Relaxed crystal structures

LaSn (Cmcm), relaxed in r2SCAN:
{"group": "Cmcm", "cell": {"a": 4.839, "b": 12.015, "c": 4.451}, "sites": [["La", "4c", 0, 0.1361, 0.25], ["Sn", "4c", 0, 0.4135, 0.25]]}

LaSn3 (Pm-3m), relaxed in r2SCAN:
{"group": "Pm-3m", "cell": {"a": 4.803}, "sites": [["La", "1a", 0, 0, 0], ["Sn", "3c", 0, 0.5, 0.5]]}

LaIn2Sn (P4/mmm), relaxed in r2SCAN:
{"group": "P4/mmm", "cell": {"a": 4.718, "c": 4.915}, "sites": [["La", "1a", 0, 0, 0], ["Sn", "1c", 0.5, 0.5, 0], ["In", "2e", 0, 0.5, 0.5]]}

LaZnSn (P-6m2), relaxed in r2SCAN:
{"group": "P-6m2", "cell": {"a": 4.511, "c": 4.502}, "sites": [["La", "1a", 0, 0, 0], ["Zn", "1d", "1/3", "2/3", 0.5], ["Sn", "1f", "2/3", "1/3", 0.5]]}

Li2LaSn (Fm-3m), relaxed in r2SCAN:
{"group": "Fm-3m", "cell": {"a": 7.031}, "sites": [["La", "4a", 0, 0, 0], ["Sn", "4b", 0.5, 0.5, 0.5], ["Li", "8c", 0.25, 0.25, 0.25]]}

LaMgSn2 (P4/mmm), relaxed in r2SCAN:
{"group": "P4/mmm", "cell": {"a": 4.882, "c": 4.538}, "sites": [["La", "1a", 0, 0, 0], ["Mg", "1c", 0.5, 0.5, 0], ["Sn", "2e", 0, 0.5, 0.5]]}

LaCdSn2 (P4/mmm), relaxed in r2SCAN:
{"group": "P4/mmm", "cell": {"a": 4.84, "c": 4.614}, "sites": [["La", "1a", 0, 0, 0], ["Cd", "1c", 0.5, 0.5, 0], ["Sn", "2e", 0, 0.5, 0.5]]}

LaInSn2 (P4/mmm), relaxed in r2SCAN:
{"group": "P4/mmm", "cell": {"a": 4.823, "c": 4.726}, "sites": [["La", "1a", 0, 0, 0], ["In", "1c", 0.5, 0.5, 0], ["Sn", "2e", 0, 0.5, 0.5]]}
